Relaxed surfaces of Tl2TeO2F4 (C2/m)

Miller indices refer to the conventional cell with roughly a = 10.6 Å, b = 5.8 Å, c = 4.8 Å, beta = 92.5°. A slab's termination, or an adsorbate's site, needn't be the most stable one. Unless it was free, the lattice is the bulk crystal's, which may come from another functional.

A (001) slab (12 F, 6 O, 3 Te and 6 Tl atoms), relaxed in r2SCAN+rVV10 with the first 9 atoms held:
27
Lattice="5.7569 0 0 -2.8785 5.282 0 0 0 26.9538" pbc="T T F"
Tl 2.878 2.326 12.02
F -1.481 4.996 12.332
F 1.481 4.996 12.332
O 0 1.997 12.579
Te 0 0.418 13.477
O 2.878 4.121 14.375
F 1.397 1.122 14.622
F 4.36 1.122 14.622
Tl 0 3.792 14.934
Tl 2.878 2.264 7.287
F -1.517 4.96 7.381
F 1.517 4.96 7.381
O 0 1.946 7.853
Te 0 0.295 8.597
O 2.878 3.936 9.396
F 1.415 0.893 9.79
F 4.342 0.893 9.79
Tl 0 3.618 10.081
Tl 2.878 2.5 16.873
F -1.464 5.225 17.164
F 1.464 5.225 17.164
O 0 2.181 17.557
Te 0 0.541 18.357
O 2.878 4.171 19.101
F 1.362 1.158 19.572
F 4.395 1.158 19.572
Tl 0 3.853 19.667

A (001) slab (20 F, 10 O, 5 Te and 10 Tl atoms), relaxed in r2SCAN+rVV10 with the first 17 atoms held:
45
Lattice="5.7569 0 0 -2.8785 5.282 0 0 0 36.593" pbc="T T F"
O 2.878 4.121 14.375
F 1.397 1.122 14.622
F 4.36 1.122 14.622
Tl 0 3.792 14.934
Tl 2.878 2.534 16.839
F -1.481 5.204 17.152
F 1.481 5.204 17.152
O 0 2.206 17.398
Te 0 0.627 18.297
O 2.878 4.33 19.195
F 1.397 1.331 19.441
F 4.36 1.331 19.441
Tl 0 4.001 19.754
Tl 2.878 2.743 21.659
F 1.397 0.131 21.971
F 4.36 0.131 21.971
O 0 2.414 22.218
Tl 2.878 2.265 7.285
F -1.517 4.959 7.381
F 1.517 4.959 7.381
O 0 1.947 7.854
Te 0 0.295 8.597
O 2.878 3.936 9.396
F 1.415 0.892 9.79
F 4.342 0.892 9.79
Tl 0 3.616 10.084
Tl 2.878 2.324 12.016
F -1.484 4.996 12.329
F 1.484 4.996 12.329
O 0 1.997 12.58
Te 0 0.418 13.477
Te 0 0.835 23.116
O 2.878 4.538 24.013
F 1.395 1.539 24.264
F 4.362 1.539 24.264
Tl 0 4.211 24.577
Tl 2.878 2.919 26.509
F 1.415 0.362 26.803
F 4.342 0.362 26.803
O 0 2.599 27.197
Te 0 0.959 27.996
O 2.878 4.588 28.739
F 1.361 1.576 29.212
F 4.396 1.576 29.212
Tl 0 4.27 29.308
